Relaxed structures: Pt5Ga3

The cell and atoms relaxed within their starting symmetry. The learned potential PET-MAD chose the sites of any additives.

The crystal (Pt5Ga3), relaxed in r2SCAN:
{"group": "Cmmm", "cell": {"a": 7.494, "b": 8.018, "c": 3.96}, "sites": [["Ga", "2b", 0, 0.5, 0], ["Ga", "4j", 0, 0.2134, 0.5], ["Pt", "2a", 0, 0, 0], ["Pt", "4e", 0.25, 0.25, 0], ["Pt", "4h", 0.2065, 0.5, 0.5]]}
